Relaxed structures from a DFT study of vanadium (V, which isn't a vacancy) on Si's site in GeSi3 (P-4m2)

They can include metastable forms and reference structures, such as a clean host or a free molecule. Learned potentials proposed many of the starting structures, and made any amorphous part.

A periodic cell (Ge12Si35V, charge +1), relaxed in r2SCAN:
48
Lattice="-3.8855 -7.7711 -5.4926 3.8855 -7.7711 5.4926 -7.7711 3.8855 5.4926" pbc="T T T"
Si -3.503 -5.839 -3.797
Si -5.696 -5.844 -2.753
Si -2.118 -7.909 -1.442
Si -5.848 -7.773 -1.41
Si -5.818 -3.9 -1.433
Si -2.099 -3.739 -1.427
Si -1.899 -11.713 -1.342
Ge -0.056 -7.737 -0.069
Ge -7.765 -3.934 -0.062
Ge -3.874 -11.668 0.012
Ge -3.954 -3.865 0.049
Ge 0.072 -11.724 0.101
Ge -3.963 -7.805 0.06
Ge -11.583 -3.829 0.099
Si -7.793 -1.939 1.248
Si -3.897 -9.748 1.438
Si -0.008 -9.696 1.372
Si -7.777 -5.841 1.376
Si -3.892 -5.83 1.408
Si -0.014 -5.819 1.38
Si -0.041 -1.962 1.375
Si -3.922 -1.917 1.414
Si -1.931 -9.709 2.747
Si -9.725 -5.936 2.704
Si -5.849 -5.833 2.739
Si -1.94 -5.813 2.735
Si -5.892 -1.936 2.745
Si -5.844 -9.723 2.763
Si -1.963 -1.951 2.754
V -9.113 -1.94 3.224
Si -5.843 -11.668 4.087
Si -5.839 -7.769 4.088
Si -1.904 -7.756 4.063
Si -5.848 -3.888 4.069
Si -1.939 -3.888 4.092
Si -5.85 0.012 4.064
Si 1.994 -7.715 4.157
Ge -3.861 -7.718 5.428
Ge -7.817 -0.021 5.418
Ge 0.017 -7.759 5.496
Ge -3.896 -3.88 5.481
Ge -3.909 -0.016 5.478
Si -3.856 -5.821 6.876
Si 0.078 -5.832 6.904
Si -3.889 -1.948 6.888
Si -1.905 -5.823 8.224
Si -5.811 -5.716 8.202
Si -5.825 -1.944 8.234

A periodic cell (Ge12Si35V, charge +1, atomic moments summing to 1.7 μB), relaxed in r2SCAN:
48
Lattice="-3.8855 -7.7711 -5.4926 3.8855 -7.7711 5.4926 -7.7711 3.8855 5.4926" pbc="T T T"
Si -5.837 -5.83 -2.755
V -1.946 -5.809 -2.645
Si -1.945 -11.673 -1.408
Si -1.943 -7.904 -1.357
Si -5.826 -7.772 -1.404
Si -5.83 -3.889 -1.405
Si -1.945 -3.736 -1.339
Ge -3.898 -7.786 0.01
Ge -7.766 -3.895 -0.014
Ge -3.903 -3.873 0.014
Si -0.034 -13.599 1.386
Si -3.904 -9.734 1.423
Si -0.014 -9.724 1.415
Si -7.754 -5.84 1.393
Si -3.88 -5.831 1.409
Si 0.005 -5.829 1.397
Si -7.743 -1.941 1.381
Si -3.899 -1.923 1.42
Si -0.004 -1.93 1.419
Si -1.955 -9.713 2.743
Si -9.702 -5.862 2.706
Si -5.824 -5.831 2.742
Si -1.932 -5.825 2.732
Si -1.945 -1.941 2.74
Si -5.842 -9.721 2.751
Si -5.83 -1.939 2.759
Si -5.832 -11.663 4.096
Si -5.827 -7.774 4.089
Si -1.941 -7.764 4.079
Si 1.935 -7.755 4.091
Si -5.824 -3.891 4.092
Si -1.938 -3.886 4.083
Si -5.83 0.011 4.093
Ge -7.774 -7.757 5.47
Ge -3.879 -7.758 5.476
Ge -0.006 -7.768 5.481
Ge -7.76 -3.898 5.494
Ge -3.878 -3.884 5.478
Ge 0 -3.883 5.48
Ge -7.757 0.015 5.498
Ge -3.882 -0.003 5.477
Si -3.877 -5.82 6.889
Si -0.006 -5.827 6.894
Si -3.882 -1.945 6.887
Si -5.829 -5.79 8.202
Si -1.941 -5.825 8.23
Si -5.823 -1.943 8.218
Ge -3.89 -3.897 10.968

A periodic cell (Ge12Si35V, charge +1, atomic moments summing to 3 μB), relaxed in r2SCAN:
48
Lattice="-3.8855 -7.7711 -5.4926 3.8855 -7.7711 5.4926 -7.7711 3.8855 5.4926" pbc="T T T"
Si -5.866 -5.841 -2.769
V -1.98 -5.791 -2.702
Si -1.946 -11.659 -1.4
Si -5.83 -7.775 -1.41
Si -5.829 -3.894 -1.417
Si -1.944 -7.875 -1.341
Si -1.943 -3.733 -1.299
Ge -3.903 -7.787 0.011
Ge -7.761 -3.89 -0.012
Ge -3.916 -3.89 0.019
Si -0.115 -13.6 1.333
Si -3.898 -9.731 1.423
Si -0.002 -9.721 1.424
Si -7.755 -5.838 1.388
Si -3.884 -5.84 1.415
Si 0.006 -5.831 1.405
Si -7.715 -1.941 1.372
Si -3.87 -1.934 1.415
Si 0.016 -1.935 1.418
Si -1.951 -9.711 2.748
Si -9.692 -5.834 2.72
Si -5.828 -5.83 2.745
Si -1.932 -5.821 2.739
Si -5.818 -1.946 2.744
Si -1.925 -1.944 2.743
Si -5.838 -9.718 2.751
Si -5.821 -11.661 4.088
Si -5.819 -7.773 4.089
Si -1.935 -7.76 4.079
Si 1.939 -7.746 4.104
Si -5.822 -3.89 4.088
Si -1.94 -3.883 4.086
Si -5.82 0 4.081
Ge -3.873 -7.765 5.478
Ge -0.004 -7.779 5.488
Ge -7.767 -7.741 5.468
Ge -7.76 -3.897 5.498
Ge -3.881 -3.884 5.484
Ge 0 -3.881 5.486
Ge -7.742 0.005 5.5
Ge -3.881 -0.006 5.48
Ge -7.759 3.857 5.47
Si -3.886 -5.824 6.886
Si -0.04 -5.829 6.885
Si -3.883 -1.945 6.891
Si -5.825 -5.807 8.229
Si -1.961 -5.83 8.237
Si -5.822 -1.933 8.228

A periodic cell (Ge12Si35V, charge -1, atomic moments summing to 1.7 μB), relaxed in r2SCAN:
48
Lattice="-3.8855 -7.7711 -5.4926 3.8855 -7.7711 5.4926 -7.7711 3.8855 5.4926" pbc="T T T"
Si -5.849 -5.835 -2.775
V -1.944 -5.812 -2.716
Si -1.95 -11.661 -1.428
Si -5.822 -7.761 -1.408
Si -1.943 -7.831 -1.359
Si -5.819 -3.903 -1.421
Si -1.94 -3.809 -1.346
Ge -3.881 -11.657 0.003
Ge -0.022 -11.655 -0.016
Ge -3.893 -7.793 0.026
Ge 0.004 -7.793 0.017
Ge -7.749 -3.884 -0.014
Ge -3.894 -3.865 0.027
Ge 0.01 -3.852 0.021
Si -0.048 -13.606 1.37
Si -3.905 -9.729 1.424
Si 0.006 -9.732 1.404
Si -7.767 -5.824 1.39
Si -3.885 -5.828 1.4
Si 0.006 -5.823 1.384
Si -7.723 -1.936 1.372
Si -3.874 -1.931 1.427
Si 0.025 -1.922 1.415
Si -1.94 -9.721 2.745
Si 1.935 -9.709 2.749
Si -5.829 -5.826 2.746
Si -1.929 -5.817 2.733
Si 1.935 -5.828 2.738
Si -5.814 -1.933 2.746
Si -5.842 -9.728 2.766
Si -9.701 -5.828 2.752
Si -1.918 -1.934 2.753
Si -5.837 -11.669 4.102
Si -5.834 -7.77 4.088
Si -1.932 -7.761 4.063
Si 1.932 -7.768 4.069
Si -5.831 -3.881 4.087
Si -1.937 -3.883 4.086
Si -5.837 0.005 4.087
Ge -3.866 -7.766 5.471
Ge -0.002 -7.775 5.492
Ge 3.86 -7.781 5.48
Ge -3.887 -3.891 5.493
Ge -3.884 0.005 5.485
Si -3.901 -5.836 6.888
Si -0.027 -5.834 6.892
Si -3.887 -1.942 6.888
Si -1.963 -5.827 8.237

A periodic cell (Ge12Si35V, charge -3), relaxed in r2SCAN:
48
Lattice="-3.8855 -7.7711 -5.4926 3.8855 -7.7711 5.4926 -7.7711 3.8855 5.4926" pbc="T T T"
Si -5.846 -5.826 -2.784
V -1.99 -5.8 -2.798
Si -1.936 -9.657 -2.73
Si -1.948 -11.623 -1.456
Si -5.807 -7.748 -1.41
Si -1.917 -7.701 -1.418
Si -5.809 -3.896 -1.439
Si -1.915 -3.909 -1.398
Ge -3.874 -11.644 -0.003
Ge -0.025 -11.645 -0.026
Ge -3.851 -7.766 0.013
Ge -0.006 -7.781 0.016
Ge -7.76 -7.748 -0.004
Ge -7.737 -3.864 -0.015
Ge -3.86 -3.859 0.006
Ge 0.009 -3.837 0.015
Si -0.066 -13.607 1.347
Si -3.908 -9.711 1.413
Si 0.009 -9.729 1.4
Si -7.774 -5.806 1.397
Si -3.892 -5.806 1.399
Si 0.012 -5.807 1.373
Si -7.775 -1.933 1.41
Si -3.888 -1.921 1.418
Si 0.024 -1.907 1.409
Si -1.938 -9.714 2.735
Si -5.826 -5.816 2.747
Si -1.923 -5.805 2.719
Si 1.93 -5.813 2.742
Si -5.827 -1.918 2.741
Si -1.922 -1.917 2.746
Si -5.838 -9.718 2.76
Si 1.932 -9.746 2.763
Si 1.934 -7.781 4.036
Si -1.933 -7.745 4.039
Si -5.832 -11.658 4.089
Si -5.831 -7.76 4.08
Si -5.837 -3.869 4.08
Si -1.94 -3.871 4.076
Si -5.832 0.017 4.082
Ge -3.856 -7.773 5.476
Ge 0.005 -7.761 5.48
Ge 3.858 -7.784 5.462
Ge -3.892 -3.891 5.496
Si -3.916 -5.836 6.89
Si -0.03 -5.824 6.888
Si -3.892 -1.932 6.885
Si -1.968 -5.817 8.231

A periodic cell (Ge12Si35V, charge -3, atomic moments summing to 1.9 μB), relaxed in r2SCAN:
48
Lattice="-3.8855 -7.7711 -5.4926 3.8855 -7.7711 5.4926 -7.7711 3.8855 5.4926" pbc="T T T"
V -2.082 -5.827 -2.877
Si -5.923 -5.828 -2.77
Si -1.961 -11.639 -1.457
Si -5.805 -7.758 -1.417
Si -1.87 -7.73 -1.42
Si -5.82 -3.899 -1.42
Si -1.881 -3.926 -1.418
Ge -3.878 -11.661 0.009
Ge -0.046 -11.64 -0.027
Ge -7.742 -7.763 0.013
Ge -3.833 -7.785 -0.009
Ge -7.732 -3.859 0.034
Ge -3.838 -3.872 -0.01
Ge 0.014 -3.848 0.029
Si -0.228 -13.599 1.31
Si -3.908 -9.716 1.418
Si -0.008 -9.738 1.418
Si -7.755 -5.824 1.42
Si -3.879 -5.828 1.391
Si 0.018 -5.822 1.387
Si -3.849 -1.944 1.421
Si 0.045 -1.906 1.418
Si -7.728 -1.944 1.501
Si -1.949 -9.723 2.743
Si -1.92 -5.827 2.728
Si -1.898 -1.927 2.742
Si 1.91 -9.754 2.771
Si -5.826 -9.719 2.774
Si -9.69 -5.787 2.769
Si -5.8 -5.831 2.761
Si -5.758 -1.933 2.757
Si 1.915 -7.787 4.038
Si -5.83 -11.657 4.117
Si -5.823 -7.772 4.11
Si -1.942 -7.767 4.062
Si -5.807 -3.88 4.095
Si -1.928 -3.882 4.069
Si -5.817 0.001 4.101
Ge -3.854 -7.798 5.526
Ge -0.002 -7.773 5.5
Ge 3.838 -7.779 5.464
Ge -7.751 -3.909 5.519
Ge -3.863 -3.896 5.509
Si -3.933 -5.838 6.916
Si -0.095 -5.836 6.911
Si -3.879 -1.943 6.906
Si -5.829 -1.941 8.231
Si -2 -5.823 8.262

A periodic cell (Ge12Si35V, charge -2, atomic moments summing to 1.4 μB), relaxed in r2SCAN:
48
Lattice="-3.8855 -7.7711 -5.4926 3.8855 -7.7711 5.4926 -7.7711 3.8855 5.4926" pbc="T T T"
Si -5.853 -5.835 -2.775
Si -1.937 -9.712 -2.738
V -1.965 -5.81 -2.717
Si -1.952 -11.658 -1.432
Si -5.817 -7.761 -1.413
Si -1.927 -7.821 -1.377
Si -5.819 -3.901 -1.43
Si -1.921 -3.812 -1.364
Ge -3.879 -11.661 0.009
Ge -0.019 -11.657 -0.016
Ge -7.76 -7.764 -0.001
Ge -3.878 -7.788 0.025
Ge 0.009 -7.796 0.023
Ge -7.746 -3.881 -0.009
Ge -3.882 -3.866 0.02
Si -0.061 -13.608 1.374
Si -3.907 -9.727 1.425
Si -0.004 -9.735 1.413
Si -7.776 -5.822 1.401
Si -3.888 -5.824 1.407
Si 0.01 -5.823 1.387
Si -7.747 -1.94 1.4
Si -3.884 -1.933 1.428
Si 0.015 -1.918 1.421
Si -1.942 -9.72 2.744
Si 1.929 -9.709 2.75
Si -5.828 -5.827 2.745
Si -1.924 -5.82 2.729
Si -5.817 -1.936 2.747
Si -5.838 -9.724 2.761
Si -1.922 -1.933 2.751
Si -5.837 -11.666 4.092
Si -5.831 -7.768 4.083
Si -1.931 -7.761 4.056
Si 1.929 -7.767 4.059
Si -5.83 -3.883 4.083
Si -1.934 -3.885 4.077
Si -5.829 0.003 4.084
Ge -3.86 -7.773 5.48
Ge 0.001 -7.774 5.495
Ge 3.862 -7.779 5.477
Ge -3.881 -3.895 5.493
Ge -7.752 0.034 5.517
Si -3.912 -5.837 6.895
Si -0.038 -5.837 6.903
Si -3.884 -1.945 6.887
Si -1.97 -5.828 8.239
Si -5.826 -1.94 8.224

A periodic cell (Ge12Si35V, charge -2, atomic moments summing to 2.1 μB), relaxed in r2SCAN:
48
Lattice="-3.8855 -7.7711 -5.4926 3.8855 -7.7711 5.4926 -7.7711 3.8855 5.4926" pbc="T T T"
Si -5.919 -5.839 -2.766
Si -1.953 -11.652 -1.425
Si -5.82 -7.763 -1.402
Si -1.932 -7.733 -1.421
Si -5.818 -3.906 -1.423
Si -1.945 -3.919 -1.407
Ge -0.041 -11.665 0.008
Ge -7.767 -7.764 0.01
Ge -3.861 -7.785 -0.001
Ge -0.018 -7.787 0.002
Ge -7.735 -3.88 -0.001
Ge -3.868 -3.862 0.005
Ge -0.021 -3.848 0.009
Si -0.145 -13.61 1.408
Si -3.913 -9.717 1.419
Si -0.002 -9.725 1.405
Si -7.755 -5.822 1.41
Si -3.885 -5.825 1.386
Si 0.011 -5.819 1.375
Si -7.605 -1.942 1.392
Si -3.829 -1.933 1.426
Si 0.055 -1.925 1.416
V -9.7 -1.931 2.591
Si -1.949 -9.723 2.742
Si -1.927 -5.818 2.723
Si 1.93 -5.829 2.747
Si -5.839 -9.726 2.779
Si 1.911 -9.741 2.774
Si -9.685 -5.804 2.775
Si -5.811 -5.833 2.762
Si -5.737 -1.926 2.759
Si -1.891 -1.929 2.75
Si -5.844 -11.662 4.126
Si -5.835 -7.775 4.117
Si -1.934 -7.759 4.056
Si 1.925 -7.779 4.068
Si -5.83 -3.879 4.093
Si -1.94 -3.882 4.08
Si -5.841 0.004 4.107
Ge -3.85 -7.775 5.488
Ge -0.01 -7.773 5.499
Ge 3.845 -7.772 5.499
Ge -3.888 -3.895 5.503
Ge -0.008 -3.885 5.502
Si -3.928 -5.84 6.906
Si -0.08 -5.831 6.9
Si -3.888 -1.944 6.902
Si -1.996 -5.825 8.258

A periodic cell (Ge12Si35V, atomic moments summing to 1 μB), relaxed in r2SCAN:
48
Lattice="-3.8855 -7.7711 -5.4926 3.8855 -7.7711 5.4926 -7.7711 3.8855 5.4926" pbc="T T T"
Si -5.835 -5.834 -2.751
V -1.935 -5.815 -2.704
Si -1.948 -11.658 -1.42
Si -5.823 -7.771 -1.407
Si -1.941 -7.848 -1.36
Si -5.824 -3.891 -1.416
Si -1.947 -3.796 -1.345
Ge -3.881 -11.65 0.001
Ge -3.9 -7.784 0.024
Ge -7.762 -3.9 -0.021
Ge -3.906 -3.872 0.027
Ge 0.013 -3.868 0.02
Si -0.04 -13.599 1.37
Si -3.907 -9.725 1.42
Si -0.007 -9.723 1.406
Si -7.758 -5.833 1.386
Si -3.88 -5.829 1.406
Si 0.007 -5.827 1.396
Si -7.727 -1.941 1.359
Si -3.897 -1.93 1.417
Si -0.002 -1.928 1.415
Si -1.951 -9.714 2.747
Si -9.703 -5.833 2.721
Si -5.825 -5.829 2.745
Si -1.931 -5.82 2.739
Si -5.844 -9.723 2.762
Si -5.828 -1.937 2.764
Si -1.943 -1.941 2.751
Si -5.838 -11.666 4.093
Si -5.831 -7.771 4.085
Si -1.935 -7.764 4.07
Si 1.926 -7.77 4.082
Si -5.825 -3.89 4.088
Si -1.935 -3.885 4.085
Si -5.833 0.009 4.091
Ge -7.782 -7.754 5.475
Ge -3.875 -7.752 5.472
Ge -0.009 -7.769 5.498
Ge 3.869 -7.787 5.48
Ge -7.757 -3.898 5.508
Ge -3.88 -3.887 5.488
Ge -3.883 -0.003 5.486
Si -3.88 -5.827 6.889
Si -0.004 -5.824 6.889
Si -3.886 -1.945 6.886
Si -5.831 -5.82 8.219
Si -1.942 -5.828 8.236
Si -5.827 -1.944 8.233

A periodic cell (Ge12Si35V, atomic moments summing to 2.4 μB), relaxed in r2SCAN:
48
Lattice="-3.8855 -7.7711 -5.4926 3.8855 -7.7711 5.4926 -7.7711 3.8855 5.4926" pbc="T T T"
Si -5.836 -5.833 -2.767
V -1.933 -5.806 -2.606
Si -1.93 -11.674 -1.401
Si -5.815 -7.766 -1.404
Si -5.821 -3.9 -1.406
Si -1.929 -7.907 -1.33
Si -1.929 -3.72 -1.307
Ge -3.873 -11.662 -0.001
Ge -7.754 -7.772 -0.006
Ge -3.887 -7.793 0.022
Ge -7.748 -3.879 0.002
Ge -3.893 -3.871 0.025
Si -0.01 -13.607 1.416
Si -3.889 -9.739 1.428
Si 0.005 -9.736 1.416
Si -7.743 -5.832 1.396
Si -3.868 -5.833 1.414
Si 0.018 -5.827 1.398
Si -7.738 -1.94 1.416
Si -3.862 -1.921 1.432
Si 0.03 -1.921 1.419
Si -9.684 -5.856 2.728
Si -1.917 -5.825 2.741
Si -5.801 -1.94 2.746
Si -1.908 -1.939 2.749
Si -5.826 -9.725 2.762
Si -1.935 -9.72 2.75
Si -5.812 -5.835 2.754
Si -5.817 -11.667 4.103
Si -5.814 -7.778 4.1
Si -1.926 -7.767 4.079
Si 1.953 -7.757 4.094
Si -5.809 -3.887 4.089
Si -1.923 -3.885 4.086
Si -5.812 0.004 4.089
Ge -7.765 -11.655 5.486
Ge -7.767 -7.779 5.488
Ge -3.856 -7.779 5.487
Ge 0.009 -7.771 5.489
Ge -7.742 -3.905 5.506
Ge -3.866 -3.889 5.487
Ge -7.736 0.022 5.505
Si -3.876 -5.832 6.886
Si -0.011 -5.833 6.903
Si -3.869 -1.947 6.892
Si -5.818 -5.797 8.217
Si -1.947 -5.828 8.239
Si -5.813 -1.943 8.228

A periodic cell (Ge12Si35V, charge +1), relaxed in r2SCAN:
48
Lattice="-3.8855 -7.7711 -5.4926 3.8855 -7.7711 5.4926 -7.7711 3.8855 5.4926" pbc="T T T"
Si -5.957 -5.956 -2.759
Si -1.994 -11.636 -1.465
Si -5.794 -3.921 -1.453
Si -5.857 -7.832 -1.359
Si -1.929 -7.83 -1.368
Si -1.939 -3.893 -1.437
Ge -3.889 -7.781 0.004
Ge -7.763 -3.919 -0.039
Ge -3.87 -3.893 -0.019
Ge 0.001 -3.869 0.002
Ge -0.003 -15.194 0.234
Si -3.887 -9.727 1.391
Si -7.772 -5.832 1.393
Si -3.868 -5.829 1.377
Si 0.004 -5.841 1.408
Si -7.677 -1.962 1.352
Si -3.869 -1.947 1.39
Si -0.023 -1.829 1.379
Si 0.017 -9.787 1.471
V 0.003 -12.99 1.812
Si -5.823 -9.722 2.742
Si -9.737 -5.806 2.705
Si -5.808 -5.795 2.708
Si -1.938 -5.837 2.742
Si -9.569 -2.045 2.737
Si -1.937 -1.954 2.741
Si -1.96 -9.727 2.752
Si 1.972 -9.681 2.806
Si 1.937 -5.843 2.755
Si -5.792 -1.934 2.756
Si -5.763 -7.746 4.02
Si -1.946 -7.776 4.082
Si -5.819 -3.886 4.083
Si -1.948 -3.895 4.077
Si -5.835 0.015 4.089
Si -5.892 -11.598 4.162
Si 1.988 -7.713 4.187
Ge -7.758 -7.762 5.302
Ge -3.88 -7.763 5.5
Ge -0.017 -7.77 5.499
Ge -7.751 -3.934 5.504
Ge -3.883 -3.89 5.494
Ge -0.01 -3.888 5.484
Ge -3.916 -0.021 5.526
Si -3.904 -5.821 6.902
Si -0.1 -5.822 6.887
Si -3.894 -1.964 6.909
Si -2.006 -5.783 8.294

A periodic cell (Ge12Si35V, charge +1, atomic moments summing to 3.1 μB), relaxed in r2SCAN:
48
Lattice="-3.8855 -7.7711 -5.4926 3.8855 -7.7711 5.4926 -7.7711 3.8855 5.4926" pbc="T T T"
Si -5.933 -5.829 -2.676
Si -1.95 -11.651 -1.425
Si -5.839 -7.782 -1.382
Si -1.933 -7.8 -1.385
Si -5.84 -3.871 -1.386
Si -1.945 -3.854 -1.385
Ge -3.883 -7.767 -0.006
Ge -7.783 -3.875 0.011
Ge -3.886 -3.875 -0.003
V 0.023 -13.615 1.426
Si -3.886 -9.712 1.393
Si -0.015 -9.731 1.417
Si -7.758 -5.828 1.397
Si -3.873 -5.822 1.39
Si -0.008 -5.836 1.408
Si -7.73 -1.927 1.419
Si -3.864 -1.937 1.403
Si 0.003 -1.934 1.409
Si -5.827 -9.71 2.728
Si -1.956 -9.709 2.746
Si -9.707 -5.823 2.722
Si -5.811 -5.815 2.722
Si -1.945 -5.829 2.746
Si 1.933 -5.833 2.737
Si -5.786 -1.942 2.749
Si -1.936 -1.942 2.749
Si -9.574 -1.94 2.835
Si -5.811 -11.656 4.067
Si -5.813 -7.761 4.065
Si -1.944 -7.771 4.091
Si 1.92 -7.782 4.07
Si -5.818 -3.891 4.086
Si -1.937 -3.886 4.086
Si -5.821 0.006 4.087
Ge -7.768 -7.707 5.42
Ge -3.885 -7.77 5.485
Ge -0.005 -7.774 5.488
Ge -7.759 -3.889 5.482
Ge -3.878 -3.89 5.486
Ge 0.003 -3.879 5.481
Ge -7.764 -0.011 5.479
Ge -3.898 -0.014 5.509
Si -3.897 -5.833 6.888
Si -0.014 -5.826 6.882
Si -3.896 -1.959 6.902
Si -5.838 -5.836 8.216
Si -1.957 -5.834 8.223
Ge -3.89 -3.972 10.898

A periodic cell (Ge12Si35V, charge -1, atomic moments summing to 1.8 μB), relaxed in r2SCAN:
48
Lattice="-3.8855 -7.7711 -5.4926 3.8855 -7.7711 5.4926 -7.7711 3.8855 5.4926" pbc="T T T"
Si -1.947 -9.69 -2.75
Si -5.885 -5.831 -2.704
Si -1.943 -11.635 -1.432
Si -5.851 -7.771 -1.383
Si -1.911 -7.769 -1.388
Si -5.855 -3.885 -1.387
Si -1.914 -3.877 -1.388
Ge -3.875 -11.661 -0.005
Ge -3.876 -7.77 -0.007
Ge 0.014 -7.778 0.024
Ge -7.786 -3.867 0.019
Ge -3.877 -3.87 -0.014
Ge 0.011 -3.877 0.025
V 0.003 -13.605 1.385
Si -3.882 -9.715 1.393
Si -0.007 -9.736 1.395
Si -7.773 -5.822 1.401
Si -3.87 -5.815 1.378
Si 0.006 -5.83 1.404
Si -7.755 -1.935 1.429
Si -3.865 -1.941 1.402
Si 0.009 -1.922 1.396
Si -5.824 -9.717 2.74
Si 1.926 -9.741 2.73
Si -5.806 -5.814 2.721
Si -1.94 -5.831 2.75
Si -5.804 -1.937 2.746
Si -1.945 -9.723 2.752
Si 1.934 -5.837 2.756
Si -9.655 -1.933 2.793
Si -1.928 -1.929 2.752
Si -5.823 -11.677 4.059
Si -5.821 -7.752 4.053
Si -1.941 -7.779 4.092
Si 1.939 -7.807 4.059
Si -5.825 -3.885 4.082
Si -1.935 -3.88 4.083
Si -5.827 0.004 4.088
Ge -7.768 -7.738 5.433
Ge -3.894 -7.784 5.491
Ge 0.014 -7.776 5.487
Ge -3.883 -3.888 5.491
Ge -3.898 -0.013 5.519
Si -3.903 -5.838 6.882
Si -0.009 -5.838 6.89
Si -3.897 -1.957 6.907
Si -1.949 -5.84 8.212
Ge -3.889 -3.924 10.922

A periodic cell (Ge12Si35V, charge -3), relaxed in r2SCAN:
48
Lattice="-3.8855 -7.7711 -5.4926 3.8855 -7.7711 5.4926 -7.7711 3.8855 5.4926" pbc="T T T"
Si -1.966 -9.683 -2.756
Si -5.832 -5.826 -2.755
Si -1.955 -11.636 -1.452
Si -5.872 -7.757 -1.413
Si -1.927 -7.77 -1.4
Si -5.881 -3.893 -1.413
Si -1.931 -3.856 -1.393
Ge -0.044 -11.735 -0.02
Ge -3.896 -7.768 -0.018
Ge -0.009 -7.8 0.033
Ge -7.806 -3.86 0.014
Ge -3.9 -3.868 -0.023
Ge -0.006 -3.853 0.033
V 0.051 -13.619 1.446
Si -0.025 -9.776 1.374
Si -3.906 -9.713 1.381
Si -7.795 -5.818 1.397
Si -3.893 -5.811 1.372
Si -0.007 -5.83 1.387
Si -7.773 -1.928 1.423
Si -3.878 -1.939 1.396
Si -0.009 -1.882 1.378
Si -5.837 -9.719 2.729
Si -1.96 -9.724 2.738
Si 1.904 -9.74 2.726
Si -5.822 -5.817 2.72
Si -1.952 -5.827 2.738
Si -5.816 -1.933 2.735
Si -1.934 -1.923 2.742
Si 1.909 -5.841 2.754
Si -9.647 -1.921 2.806
Si -5.872 -7.761 4.046
Si 1.917 -7.809 4.046
Si -5.861 -11.666 4.051
Si -1.962 -7.781 4.068
Si -5.852 -3.883 4.069
Si -1.949 -3.871 4.062
Si -5.846 0.006 4.075
Ge -3.918 -7.777 5.475
Ge -0.009 -7.772 5.48
Ge 3.843 -7.719 5.452
Ge -3.9 -3.887 5.485
Ge -0.003 -3.888 5.476
Ge -3.908 -0.015 5.519
Si -3.92 -5.838 6.882
Si -0.005 -5.836 6.888
Si -3.923 -1.954 6.906
Si -1.95 -5.834 8.207

A periodic cell (Ge12Si35V, charge -3, atomic moments summing to 2 μB), relaxed in r2SCAN:
48
Lattice="-3.8855 -7.7711 -5.4926 3.8855 -7.7711 5.4926 -7.7711 3.8855 5.4926" pbc="T T T"
Si -1.963 -9.652 -2.755
Si -5.82 -5.832 -2.773
Si -1.958 -11.621 -1.478
Si -1.892 -7.775 -1.365
Si -5.836 -7.738 -1.409
Si -5.873 -3.91 -1.413
Si -1.886 -3.857 -1.346
Ge -7.758 -7.776 0.027
Ge -3.873 -7.773 -0.005
Ge -7.809 -3.863 0.008
Ge -3.887 -3.869 -0.011
Ge 0.012 -7.814 0.063
Ge 0.038 -3.847 0.071
Si -0.011 -9.806 1.369
Si -3.891 -9.721 1.384
Si -7.784 -5.808 1.406
Si -3.878 -5.819 1.38
Si -0.002 -5.845 1.406
Si -7.751 -1.945 1.439
Si -3.864 -1.934 1.41
Si 0.004 -1.847 1.382
V 0.159 -13.612 1.465
Si 1.91 -9.767 2.725
Si -5.826 -9.714 2.736
Si -1.944 -9.733 2.741
Si -5.811 -5.816 2.73
Si 1.918 -5.837 2.746
Si -1.944 -5.837 2.752
Si -5.795 -1.922 2.754
Si -1.919 -1.909 2.754
Si -9.551 -1.923 2.921
Si 1.914 -7.819 4.01
Si -5.876 -11.674 4.053
Si -5.841 -7.758 4.053
Si -1.94 -7.792 4.076
Si -5.855 -3.883 4.075
Si -1.953 -3.873 4.074
Si -5.816 0.018 4.084
Ge -7.817 -7.842 5.41
Ge 3.81 -7.723 5.419
Ge -3.893 -7.793 5.492
Ge 0.015 -7.776 5.481
Ge -3.907 -3.892 5.491
Ge 0.01 -3.901 5.479
Si -3.915 -5.842 6.881
Si -0.005 -5.848 6.895
Si -3.906 -1.96 6.902
Si -1.952 -5.839 8.205

A periodic cell (Ge12Si35V, charge -2, atomic moments summing to 1.5 μB), relaxed in r2SCAN:
48
Lattice="-3.8855 -7.7711 -5.4926 3.8855 -7.7711 5.4926 -7.7711 3.8855 5.4926" pbc="T T T"
Si -5.866 -5.832 -2.719
Si -1.95 -11.631 -1.445
Si -5.845 -7.771 -1.396
Si -1.911 -7.769 -1.394
Si -5.854 -3.886 -1.398
Si -1.91 -3.878 -1.389
Ge -3.872 -7.775 -0.004
Ge 0.015 -7.778 0.028
Ge -7.781 -3.868 0.022
Ge -3.873 -3.873 -0.008
Ge 0.021 -3.883 0.03
V 0.02 -13.607 1.373
Si -3.892 -9.716 1.398
Si -0.008 -9.737 1.396
Si -7.774 -5.823 1.406
Si -3.875 -5.821 1.385
Si -0.004 -5.835 1.422
Si -7.754 -1.937 1.438
Si -3.865 -1.94 1.405
Si 0.008 -1.923 1.397
Si -5.825 -9.716 2.744
Si -1.944 -9.72 2.745
Si 1.928 -9.742 2.73
Si -9.714 -5.799 2.735
Si -5.805 -5.812 2.724
Si -5.795 -1.935 2.742
Si -1.922 -1.932 2.748
Si -1.942 -5.83 2.751
Si 1.931 -5.834 2.757
Si -9.648 -1.934 2.793
Si -5.83 -11.676 4.061
Si -5.82 -7.75 4.056
Si -1.946 -7.778 4.08
Si 1.928 -7.804 4.052
Si -5.83 -3.881 4.077
Si -1.943 -3.879 4.079
Si -5.825 0.003 4.077
Ge -7.779 -7.734 5.432
Ge -3.887 -7.783 5.501
Ge 0.008 -7.774 5.489
Ge -3.887 -3.886 5.499
Ge 0.01 -3.893 5.491
Ge -3.89 -0.011 5.516
Si -3.905 -5.836 6.893
Si -0.01 -5.838 6.899
Si -3.903 -1.953 6.913
Si -1.945 -5.838 8.215
Ge -3.904 -3.933 10.927
